Relaxed structures: Ga(010) on Ta-ended TaN(10−12) (tungsten carbide structure)

The metal film is strained to fit the substrate, and the learned potential PET-MAD placed it. DFT then relaxed the substrate's upper half and the film's two nearest planes, with the rest of the film rigid.

The strained film alone (48 Ga atoms), relaxed in r2SCAN+rVV10:
48
Lattice="-3.8998 5.2366 0 -10.4732 -7.8549 0 0 0 29.8433" pbc="T T F"
Ga -2.07 0.097 14.276
Ga -10.57 -3.585 15.056
Ga -2.621 2.451 15.158
Ga -10.281 -6.208 15.359
Ga -3.489 -1.851 15.353
Ga -5.504 -3.787 15.95
Ga -8.194 -3.651 16.347
Ga -12.976 -3.11 16.418
Ga -4.043 0.513 16.575
Ga -6.827 1.1 16.616
Ga -4.88 3.013 16.633
Ga -11.377 -0.933 16.727
Ga -5.874 -1.338 16.772
Ga -8.624 -1.034 16.915
Ga -1.398 0.244 16.983
Ga -10.675 -4.23 17.637
Ga -11.047 -6.332 19.055
Ga -8.315 -3.589 19.055
Ga -12.883 -2.935 19.055
Ga -5.81 -2.405 19.055
Ga -10.379 -1.75 19.055
Ga -3.078 0.338 19.055
Ga -7.647 0.993 19.055
Ga -5.142 2.177 19.055
Ga -8.649 -5.88 20.48
Ga -10.713 -4.041 20.48
Ga -3.413 -1.953 20.48
Ga -7.981 -1.298 20.48
Ga -5.476 -0.114 20.48
Ga -10.044 0.541 20.48
Ga -2.744 2.629 20.48
Ga -4.808 4.468 20.48
Ga -6.031 -3.917 22.837
Ga -10.599 -3.262 22.837
Ga -8.094 -2.078 22.837
Ga -12.663 -1.423 22.837
Ga -0.794 0.011 22.837
Ga -5.363 0.665 22.837
Ga -2.858 1.85 22.837
Ga -7.426 2.504 22.837
Ga -10.933 -5.553 24.261
Ga -8.429 -4.369 24.261
Ga -12.997 -3.714 24.261
Ga -5.697 -1.626 24.261
Ga -10.265 -0.971 24.261
Ga -3.192 -0.441 24.261
Ga -7.76 0.214 24.261
Ga -5.028 2.956 24.261

The substrate's slab alone (35 N and 35 Ta atoms), relaxed in r2SCAN+rVV10:
70
Lattice="-3.8998 5.2366 0 -10.4732 -7.8549 0 0 0 29.8433" pbc="T T F"
N -10.306 -6.3 5.5
N -8.992 -3.681 5.5
N -7.677 -1.063 5.5
N -6.362 1.555 5.5
N -5.047 4.174 5.5
Ta -10.51 -4.558 6.269
Ta -9.195 -1.94 6.269
Ta -2.666 -1.94 6.269
Ta -7.881 0.679 6.269
Ta -1.351 0.678 6.269
N -12.381 -3.619 6.782
N -5.852 -3.619 6.782
N -11.066 -1 6.782
N -4.537 -1 6.782
N -3.222 1.618 6.782
Ta -7.77 -4.294 7.394
Ta -12.985 -1.676 7.394
Ta -6.456 -1.676 7.394
Ta -5.141 0.942 7.394
Ta -3.826 3.561 7.394
N -11.086 -5.907 8.01
N -9.772 -3.289 8.01
N -8.457 -0.671 8.01
N -1.928 -0.671 8.01
N -7.142 1.947 8.01
Ta -11.711 -3.955 8.775
Ta -10.396 -1.337 8.775
Ta -3.867 -1.337 8.775
Ta -9.082 1.282 8.775
Ta -2.552 1.282 8.775
N -8.435 -5.6 9.154
N -13.649 -2.982 9.154
N -7.12 -2.982 9.154
N -5.805 -0.363 9.154
N -4.491 2.255 9.154
Ta -10.378 -6.264 9.999
Ta -9.063 -3.646 9.999
Ta -7.749 -1.027 9.999
Ta -6.434 1.591 9.999
Ta -5.119 4.209 9.999
N -12.321 -5.288 10.458
N -11.006 -2.67 10.458
N -4.477 -2.67 10.458
N -9.692 -0.051 10.458
N -3.163 -0.051 10.458
Ta -12.956 -3.33 11.258
Ta -6.427 -3.33 11.258
Ta -11.641 -0.712 11.258
Ta -5.112 -0.712 11.258
Ta -3.797 1.906 11.258
N -9.686 -4.973 11.678
N -8.372 -2.354 11.678
N -7.057 0.264 11.678
N -0.528 0.264 11.678
N -5.742 2.882 11.678
Ta -11.647 -5.627 12.566
Ta -10.332 -3.009 12.566
Ta -9.017 -0.391 12.566
Ta -2.488 -0.391 12.566
Ta -7.703 2.228 12.566
N -7.084 -4.639 12.856
N -12.299 -2.021 12.856
N -5.77 -2.021 12.856
N -4.455 0.598 12.856
N -3.14 3.216 12.856
Ta -9.05 -5.294 13.656
Ta -14.264 -2.675 13.656
Ta -7.735 -2.675 13.656
Ta -6.42 -0.057 13.656
Ta -5.106 2.561 13.656

The strained film alone (48 Ga atoms), relaxed in r2SCAN+rVV10:
48
Lattice="-3.8998 5.2366 0 -10.4732 -7.8549 0 0 0 29.8433" pbc="T T F"
Ga -5.855 -3.498 16.021
Ga -10.423 -2.843 16.021
Ga -7.968 -1.985 16.033
Ga -12.536 -1.331 16.033
Ga -0.618 0.43 16.021
Ga -5.186 1.084 16.021
Ga -2.731 1.942 16.033
Ga -7.3 2.597 16.033
Ga -10.764 -5.126 17.248
Ga -5.527 -1.199 17.248
Ga -10.095 -0.544 17.248
Ga -4.859 3.383 17.248
Ga -8.31 -4.278 17.253
Ga -12.879 -3.624 17.253
Ga -3.074 -0.351 17.253
Ga -7.642 0.304 17.253
Ga -10.889 -6.068 19.584
Ga -8.157 -3.325 19.584
Ga -12.725 -2.67 19.584
Ga -5.653 -2.14 19.584
Ga -10.221 -1.486 19.584
Ga -2.921 0.603 19.584
Ga -7.489 1.257 19.584
Ga -4.984 2.442 19.584
Ga -8.491 -5.616 21.009
Ga -5.987 -4.431 21.009
Ga -10.555 -3.777 21.009
Ga -3.255 -1.688 21.009
Ga -7.823 -1.034 21.009
Ga -0.75 -0.504 21.009
Ga -5.318 0.151 21.009
Ga -2.586 2.894 21.009
Ga -8.605 -6.395 23.366
Ga -5.873 -3.652 23.366
Ga -10.441 -2.998 23.366
Ga -3.368 -2.468 23.366
Ga -7.937 -1.813 23.366
Ga -0.636 0.275 23.366
Ga -5.205 0.93 23.366
Ga -2.7 2.114 23.366
Ga -10.775 -5.289 24.791
Ga -8.271 -4.104 24.791
Ga -12.839 -3.449 24.791
Ga -5.539 -1.361 24.791
Ga -10.107 -0.707 24.791
Ga -3.034 -0.177 24.791
Ga -7.602 0.478 24.791
Ga -4.87 3.221 24.791
